Relaxed structures: P-3m1 Ag2F(10-10) on F-43m ZnSe(100)

2 cells of Ag2F(10-10) on 2 of ZnSe(100), with [1-210] along [001]; the film is strained by −1.2% and −5.0% in the plane and +4.2% along its normal. The learned potential PET-MAD placed the film on the substrate, for up to three pairs of terminations. DFT then relaxed up to 6 Å on each side of the interface, with the rest of the substrate held and the rest of the film rigid, and the same atoms of each slab alone.

The interface (20 Ag, 10 F, 14 Se and 14 Zn atoms), relaxed in r2SCAN+rVV10:
58
Lattice="3.9914 3.9914 0 -3.9914 3.9914 0 0 0 44.8" pbc="T T F"
Zn 1.99 2.002 6.648
Se -0.246 1.996 6.772
Se 0.238 5.988 6.767
Zn -0.005 3.993 8.235
Zn 3.988 3.991 8.234
Se -2 4.002 9.663
Se 1.991 3.98 9.663
Zn -1.996 1.996 11.075
Zn 1.996 1.996 11.075
Se 0 1.996 12.486
Se 0 5.987 12.486
Zn 0 0 13.897
Zn 0 3.991 13.897
Se -1.996 3.991 15.308
Se 1.996 3.991 15.308
Zn -1.996 1.996 16.72
Zn 1.996 1.996 16.72
Se 0 1.996 18.131
Se 0 5.987 18.131
Zn -0.002 0.005 19.539
Zn 0.003 3.987 19.534
Se -1.992 3.957 20.938
Se 1.991 4.027 20.944
Zn -1.948 5.984 22.271
Zn 1.967 5.991 22.419
Se 0.073 1.948 23.701
Se -0.076 6.105 23.831
Zn -0.002 3.992 24.966
Ag 3.754 4.224 25.74
Ag -2.034 5.941 25.91
F 1.364 4.525 26.314
F -0.787 2.9 26.451
Ag 1.139 6.721 27.524
Ag -0.757 4.733 27.907
Ag 0.568 1.341 28.343
Ag 2.604 3.35 28.426
F 2.321 5.597 29.309
F 0.406 3.509 29.467
Ag -1.936 3.843 30.321
Ag 0.095 5.858 30.345
Ag 3.498 4.422 31.205
Ag 1.534 2.389 31.259
F -0.734 2.649 32.135
F 1.262 4.645 32.135
Ag -0.931 4.886 33.014
Ag 1.064 6.881 33.014
Ag 0.487 1.466 33.921
Ag 2.483 3.461 33.921
F 0.42 3.536 35.096
F 2.415 5.532 35.096
Ag -1.935 3.88 35.543
Ag 0.061 5.876 35.543
Ag 1.641 2.296 36.891
Ag 3.636 4.292 36.891
Ag -0.592 4.528 37.939
Ag 1.403 6.524 37.939
F -0.315 2.26 38.189
F 1.681 4.256 38.189

The strained slab of P-3m1 Ag2F(10-10) alone (20 Ag and 10 F atoms), relaxed in r2SCAN+rVV10:
30
Lattice="3.9914 3.9914 0 -3.9914 3.9914 0 0 0 25.6" pbc="T T F"
F -1.127 3.061 6.724
F 0.869 5.056 6.724
Ag 1.145 2.784 7
Ag 3.141 4.78 7
Ag -1.089 5.019 8.022
Ag 0.907 7.015 8.022
Ag 0.497 1.438 9.379
Ag 2.493 3.434 9.379
F 0.141 3.796 9.854
F 2.137 5.792 9.854
Ag -1.931 3.877 10.99
Ag 0.064 5.873 10.99
Ag 1.5 2.434 11.922
Ag 3.495 4.43 11.922
F -0.742 2.67 12.815
F 1.253 4.666 12.815
Ag -0.94 4.907 13.695
Ag 1.056 6.902 13.695
Ag 0.479 1.487 14.602
Ag 2.474 3.482 14.602
F 0.411 3.557 15.777
F 2.407 5.553 15.777
Ag -1.943 3.901 16.224
Ag 0.053 5.897 16.224
Ag 1.632 2.317 17.572
Ag 3.628 4.313 17.572
Ag -0.601 4.549 18.62
Ag 1.395 6.545 18.62
F -0.324 2.281 18.87
F 1.672 4.277 18.87
